Relaxed structures: Cmc21 K2S3(110) on Cmc21 Rb2S3(110)

1 cell of K2S3(110) on 1 of Rb2S3(110), with [1-10] along [1-10]; the film is strained by +4.2% and +4.0% in the plane and −2.4% along its normal. The learned potential PET-MAD placed the film on the substrate, for up to three pairs of terminations. DFT then relaxed up to 6 Å on each side of the interface, with the rest of the substrate held and the rest of the film rigid, and the same atoms of each slab alone.

The interface (16 K, 12 Rb and 42 S atoms), relaxed in r2SCAN+rVV10:
70
Lattice="6.3876 0 0 0 7.6384 0 0 0 53.76" pbc="T T F"
Rb 0.746 0.175 6.946
S 3.948 0.984 6.912
S 2.843 2.272 8.107
Rb 3.65 5.792 8.733
S 0.47 5.084 8.971
S 2.243 1.218 9.808
Rb 5.454 2.099 9.946
S 6.28 6.232 10.62
S 4.927 5.061 11.705
Rb 1.731 3.839 11.977
Rb 2.934 0.02 12.843
S 6.152 1.253 13.101
S 4.808 2.417 14.192
Rb 5.66 5.951 14.805
S 2.492 5.072 15.065
S 4.2 1.253 15.812
Rb 1.033 2.132 16.072
S 1.885 6.236 16.685
S 0.541 5.072 17.776
Rb 3.758 3.839 18.034
Rb 4.945 0.022 18.905
S 1.766 1.262 19.162
S 0.408 2.414 20.259
Rb 1.286 5.957 20.871
S 4.498 5.083 21.121
S 6.182 1.246 21.878
Rb 3.015 2.141 22.134
S 3.911 6.283 22.733
S 2.544 5.165 23.852
Rb 5.765 3.86 24.036
K 0.603 0.067 24.952
S 3.811 1.228 25.178
S 2.424 2.443 26.177
K 3.264 6.033 26.798
S 0.122 5.165 27.007
S 1.695 1.331 27.792
K 4.946 2.222 27.992
S 5.803 6.321 28.603
S 4.398 5.145 29.616
K 1.212 3.914 29.806
K 2.464 0.097 30.708
S 5.679 1.33 30.913
S 4.298 2.508 31.951
K 5.121 6.025 32.521
S 1.966 5.154 32.714
S 3.606 1.321 33.524
K 0.46 2.208 33.718
S 1.273 6.323 34.3
S 6.282 5.13 35.326
K 3.111 3.917 35.528
K 4.357 0.097 36.423
S 1.185 1.33 36.628
S 6.192 2.508 37.666
K 0.627 6.025 38.236
S 3.859 5.154 38.429
S 5.499 1.321 39.239
K 2.353 2.208 39.433
S 3.167 6.323 40.016
S 1.788 5.13 41.041
K 5.005 3.917 41.243
K 6.318 0.111 42.128
S 3.077 1.318 42.353
S 1.688 2.49 43.404
K 2.538 6.008 43.989
S 5.758 5.199 44.07
S 1.065 1.336 45.035
K 4.273 1.973 45.171
S 5.016 6.108 45.801
K 0.766 4.095 46.749
S 3.931 4.681 46.848

The strained slab of Cmc21 K2S3(110) alone (16 K and 24 S atoms), relaxed in r2SCAN+rVV10:
40
Lattice="6.3876 0 0 0 7.6384 0 0 0 35.84" pbc="T T F"
S 3.553 0.888 7.072
K 0.323 0.268 7.171
S 2.436 2.307 8.098
K 3.185 5.804 8.719
S 0.011 5.143 8.873
S 1.712 1.383 9.831
K 4.921 2.195 9.907
S 5.75 6.311 10.488
S 4.373 5.121 11.537
K 1.132 3.945 11.758
K 2.464 0.097 12.647
S 5.679 1.33 12.851
S 4.298 2.508 13.889
K 5.121 6.025 14.46
S 1.966 5.154 14.652
S 3.606 1.321 15.462
K 0.46 2.208 15.656
S 1.273 6.323 16.239
S 6.282 5.13 17.264
K 3.111 3.917 17.466
K 4.357 0.097 18.362
S 1.185 1.33 18.567
S 6.192 2.508 19.604
K 0.627 6.025 20.175
S 3.859 5.154 20.367
S 5.499 1.321 21.178
K 2.353 2.208 21.372
S 3.167 6.323 21.954
S 1.788 5.13 22.979
K 5.005 3.917 23.182
K 6.318 0.111 24.067
S 3.077 1.318 24.291
S 1.688 2.49 25.342
K 2.538 6.008 25.927
S 5.758 5.199 26.009
S 1.065 1.336 26.974
K 4.273 1.973 27.109
S 5.016 6.108 27.739
K 0.766 4.095 28.687
S 3.931 4.681 28.787
